Relaxed structures from a DFT study of atomic F adsorbed on bare θ-TaN(0001), ending in Ta

They can include metastable forms and reference structures, such as a clean host or a free molecule. Learned potentials proposed many of the starting structures, and made any amorphous part.

A slab (FN36Ta48), relaxed in r2SCAN+rVV10 with the first 36 atoms held:
85
Lattice="10.1499 0 0 -5.0749 8.79 0 0 0 26" pbc="T T F"
Ta 0 0 5
Ta 5.075 0 5
Ta 2.537 1.465 5
Ta 7.612 1.465 5
Ta 0 2.93 5
Ta 5.075 2.93 5
Ta -2.537 4.395 5
Ta 2.537 4.395 5
Ta 0 5.86 5
Ta 5.075 5.86 5
Ta -2.537 7.325 5
Ta 2.537 7.325 5
N 3.383 0 6.44
N 8.458 0 6.44
N 0.846 1.465 6.44
N 5.921 1.465 6.44
N -1.692 2.93 6.44
N 3.383 2.93 6.44
N 0.846 4.395 6.44
N 5.921 4.395 6.44
N -1.692 5.86 6.44
N 3.383 5.86 6.44
N -4.229 7.325 6.44
N 0.846 7.325 6.44
Ta 0 0 7.88
Ta 5.075 0 7.88
Ta 2.537 1.465 7.88
Ta 7.612 1.465 7.88
Ta 0 2.93 7.88
Ta 5.075 2.93 7.88
Ta -2.537 4.395 7.88
Ta 2.537 4.395 7.88
Ta 0 5.86 7.88
Ta 5.075 5.86 7.88
Ta -2.537 7.325 7.88
Ta 2.537 7.325 7.88
N 0.844 1.466 9.324
N 5.919 1.462 9.324
N 3.383 2.929 9.324
N 8.457 2.93 9.324
N 0.845 4.395 9.324
N 5.922 4.394 9.324
N -1.692 5.859 9.327
N 3.385 5.859 9.324
N -4.228 7.324 9.324
N 0.845 7.323 9.323
N -1.693 8.788 9.324
N 3.383 8.789 9.324
Ta -0.001 0.002 10.767
Ta 2.535 1.467 10.767
Ta 7.61 1.463 10.768
Ta -0.003 2.934 10.77
Ta 5.074 2.927 10.768
Ta -2.538 4.394 10.772
Ta 2.54 4.395 10.767
Ta 0.001 5.86 10.772
Ta 5.08 5.86 10.77
Ta -2.538 7.325 10.772
Ta 2.54 7.324 10.767
Ta -0.003 8.785 10.77
N 3.375 0.002 12.182
N 0.842 1.467 12.178
N 5.918 1.46 12.178
N 3.382 2.929 12.18
N 8.45 2.925 12.183
N 0.852 4.399 12.182
N 5.921 4.385 12.183
N -1.692 5.859 12.21
N 3.388 5.858 12.178
N -4.229 7.332 12.182
N 0.852 7.318 12.182
N 3.383 8.788 12.18
Ta 5.089 0.023 13.642
Ta 2.539 1.454 13.644
Ta 7.616 1.47 13.645
Ta 0.015 2.9 13.643
Ta 5.078 2.935 13.644
Ta 2.529 4.391 13.644
Ta 7.592 4.36 13.643
Ta 0.042 5.859 13.642
Ta 5.042 5.857 13.643
Ta 2.529 7.321 13.644
Ta -2.559 7.36 13.643
Ta 5.076 8.779 13.644
F -1.704 5.837 14.99

A slab (FN36Ta48), relaxed in rev-vdW-DF2 with the first 36 atoms held:
85
Lattice="10.1844 0 0 -5.0922 8.8199 0 0 0 26.0884" pbc="T T F"
Ta 0 0 5.017
Ta 5.092 0 5.017
Ta 2.546 1.47 5.017
Ta 7.638 1.47 5.017
Ta 0 2.94 5.017
Ta 5.092 2.94 5.017
Ta -2.546 4.41 5.017
Ta 2.546 4.41 5.017
Ta 0 5.88 5.017
Ta 5.092 5.88 5.017
Ta -2.546 7.35 5.017
Ta 2.546 7.35 5.017
N 3.394 0 6.462
N 8.487 0 6.462
N 0.849 1.47 6.462
N 5.941 1.47 6.462
N -1.698 2.94 6.462
N 3.395 2.94 6.462
N 0.849 4.41 6.462
N 5.941 4.41 6.462
N -1.698 5.88 6.462
N 3.394 5.88 6.462
N -4.243 7.35 6.462
N 0.849 7.35 6.462
Ta 0 0 7.907
Ta 5.092 0 7.907
Ta 2.546 1.47 7.907
Ta 7.638 1.47 7.907
Ta 0 2.94 7.907
Ta 5.092 2.94 7.907
Ta -2.546 4.41 7.907
Ta 2.546 4.41 7.907
Ta 0 5.88 7.907
Ta 5.092 5.88 7.907
Ta -2.546 7.35 7.907
Ta 2.546 7.35 7.907
N 8.486 0 9.356
N 0.847 1.471 9.356
N 5.939 1.468 9.356
N 3.394 2.94 9.356
N 8.485 2.941 9.355
N 0.848 4.411 9.355
N 5.942 4.41 9.355
N -1.698 5.88 9.358
N 3.397 5.88 9.356
N -4.242 7.349 9.355
N 0.847 7.348 9.355
N -1.699 8.818 9.355
Ta -0.001 0.003 10.803
Ta 2.544 1.472 10.803
Ta 7.636 1.468 10.804
Ta -0.003 2.944 10.806
Ta 5.092 2.937 10.804
Ta -2.546 4.409 10.807
Ta 2.548 4.411 10.803
Ta 0.001 5.88 10.807
Ta 5.098 5.88 10.806
Ta 2.548 7.349 10.803
Ta -2.546 7.351 10.807
Ta -0.003 8.816 10.806
N 3.386 0.003 12.225
N 0.845 1.473 12.22
N 5.938 1.466 12.221
N 3.393 2.939 12.223
N 8.479 2.936 12.225
N 0.854 4.414 12.225
N 5.942 4.401 12.225
N 3.398 5.878 12.22
N 0.855 7.344 12.225
N -4.243 7.357 12.225
N 3.395 8.818 12.223
N -1.698 5.88 12.25
Ta 5.105 0.023 13.685
Ta 2.548 1.46 13.686
Ta 7.642 1.476 13.688
Ta 0.014 2.911 13.685
Ta 5.096 2.945 13.688
Ta 2.537 4.407 13.687
Ta 7.618 4.375 13.685
Ta 0.043 5.88 13.684
Ta 5.061 5.878 13.685
Ta 2.537 7.346 13.686
Ta -2.568 7.386 13.684
Ta 5.094 8.81 13.687
F -1.71 5.859 15.054

A slab (FN36Ta48), relaxed in vdW-DF2 with the first 36 atoms held:
85
Lattice="10.427 0 0 -5.2135 9.03 0 0 0 26.7098" pbc="T T F"
Ta 0 0 5.136
Ta 5.214 0 5.136
Ta 2.606 1.505 5.136
Ta 7.82 1.505 5.136
Ta 0 3.01 5.136
Ta 5.214 3.01 5.136
Ta -2.606 4.515 5.136
Ta 2.606 4.515 5.136
Ta 0 6.02 5.136
Ta 5.213 6.02 5.136
Ta -2.606 7.525 5.136
Ta 2.606 7.525 5.136
N 3.475 0 6.616
N 8.689 0 6.616
N 0.869 1.505 6.616
N 6.083 1.505 6.616
N -1.738 3.01 6.616
N 3.475 3.01 6.616
N 0.869 4.515 6.616
N 6.083 4.515 6.616
N -1.738 6.02 6.616
N 3.475 6.02 6.616
N -4.345 7.525 6.616
N 0.869 7.525 6.616
Ta 0 0 8.095
Ta 5.214 0 8.095
Ta 2.606 1.505 8.095
Ta 7.82 1.505 8.095
Ta 0 3.01 8.095
Ta 5.214 3.01 8.095
Ta -2.606 4.515 8.095
Ta 2.606 4.515 8.095
Ta 0 6.02 8.095
Ta 5.213 6.02 8.095
Ta -2.606 7.525 8.095
Ta 2.606 7.525 8.095
N 8.688 -0.001 9.578
N 0.867 1.506 9.578
N 6.08 1.502 9.578
N 3.475 3.009 9.578
N 8.687 3.01 9.578
N 0.867 4.515 9.578
N 6.083 4.514 9.578
N -1.739 6.019 9.582
N 3.478 6.019 9.578
N -4.343 7.524 9.578
N 0.867 7.523 9.578
N -1.74 9.028 9.578
Ta -0.002 0.003 11.061
Ta 2.603 1.507 11.061
Ta 7.816 1.502 11.062
Ta -0.004 3.015 11.064
Ta 5.212 3.005 11.062
Ta 2.61 4.515 11.061
Ta 7.82 4.514 11.067
Ta 0 6.019 11.066
Ta 5.22 6.019 11.064
Ta -2.607 7.525 11.066
Ta 2.61 7.523 11.061
Ta -0.004 9.024 11.064
N 3.462 0.001 12.508
N 0.863 1.51 12.502
N 6.077 1.496 12.502
N 3.473 3.008 12.505
N 8.676 3.004 12.508
N 0.876 4.521 12.508
N 6.085 4.501 12.508
N -1.739 6.018 12.538
N 3.482 6.017 12.502
N -4.343 7.535 12.508
N 0.876 7.513 12.508
N 3.475 9.027 12.505
Ta 5.23 0.029 14.019
Ta 2.608 1.492 14.018
Ta 7.824 1.51 14.019
Ta 0.018 2.972 14.018
Ta 5.216 3.015 14.019
Ta 2.596 4.51 14.019
Ta 7.792 4.468 14.02
Ta 0.055 6.018 14.019
Ta 5.173 6.016 14.018
Ta 2.594 7.52 14.018
Ta -2.636 7.571 14.019
Ta 5.214 9.017 14.019
F -1.751 5.998 15.409

A slab (FN36Ta48), relaxed in RPBE with the first 36 atoms held:
85
Lattice="10.2676 0 0 -5.1338 8.892 0 0 0 26.3016" pbc="T T F"
Ta 0 0 5.058
Ta 5.134 0 5.058
Ta 2.566 1.482 5.058
Ta 7.7 1.482 5.058
Ta 0 2.964 5.058
Ta 5.134 2.964 5.058
Ta -2.566 4.446 5.058
Ta 2.566 4.446 5.058
Ta 0 5.928 5.058
Ta 5.134 5.928 5.058
Ta -2.566 7.41 5.058
Ta 2.566 7.41 5.058
N 3.422 0 6.515
N 8.556 0 6.515
N 0.856 1.482 6.515
N 5.99 1.482 6.515
N -1.712 2.964 6.515
N 3.422 2.964 6.515
N 0.856 4.446 6.515
N 5.99 4.446 6.515
N -1.712 5.928 6.515
N 3.422 5.928 6.515
N -4.278 7.41 6.515
N 0.856 7.41 6.515
Ta 0 0 7.971
Ta 5.134 0 7.971
Ta 2.566 1.482 7.971
Ta 7.7 1.482 7.971
Ta 0 2.964 7.971
Ta 5.134 2.964 7.971
Ta -2.566 4.446 7.971
Ta 2.566 4.446 7.971
Ta 0 5.928 7.971
Ta 5.134 5.928 7.971
Ta -2.566 7.41 7.971
Ta 2.566 7.41 7.971
N 8.556 -0.001 9.432
N 0.854 1.483 9.432
N 5.987 1.48 9.432
N 3.422 2.963 9.432
N 8.555 2.964 9.432
N 0.854 4.447 9.432
N 5.99 4.445 9.432
N -1.712 5.928 9.435
N 3.424 5.928 9.432
N -4.277 7.409 9.432
N 0.854 7.408 9.431
N -1.713 8.89 9.431
Ta -0.001 0.003 10.891
Ta 2.564 1.484 10.891
Ta 7.698 1.48 10.892
Ta -0.003 2.969 10.894
Ta 5.133 2.961 10.892
Ta -2.567 4.446 10.897
Ta 2.569 4.447 10.891
Ta 0 5.928 10.896
Ta 5.14 5.928 10.894
Ta -2.567 7.411 10.896
Ta 2.57 7.409 10.891
Ta -0.003 8.888 10.894
N 3.413 0.003 12.323
N 0.851 1.486 12.317
N 5.986 1.476 12.318
N 3.421 2.963 12.32
N 8.548 2.96 12.323
N 5.991 4.436 12.323
N 0.862 4.451 12.322
N 3.427 5.926 12.317
N -4.277 7.418 12.322
N 0.862 7.403 12.323
N 3.422 8.89 12.32
N -1.712 5.927 12.351
Ta 5.148 0.026 13.795
Ta 2.569 1.472 13.796
Ta 7.704 1.488 13.797
Ta 0.016 2.933 13.795
Ta 5.137 2.97 13.797
Ta 2.558 4.443 13.796
Ta 7.679 4.408 13.798
Ta 0.047 5.927 13.797
Ta 5.1 5.926 13.795
Ta -2.591 7.449 13.797
Ta 2.557 7.406 13.796
Ta 5.135 8.883 13.796
F -1.725 5.905 15.2
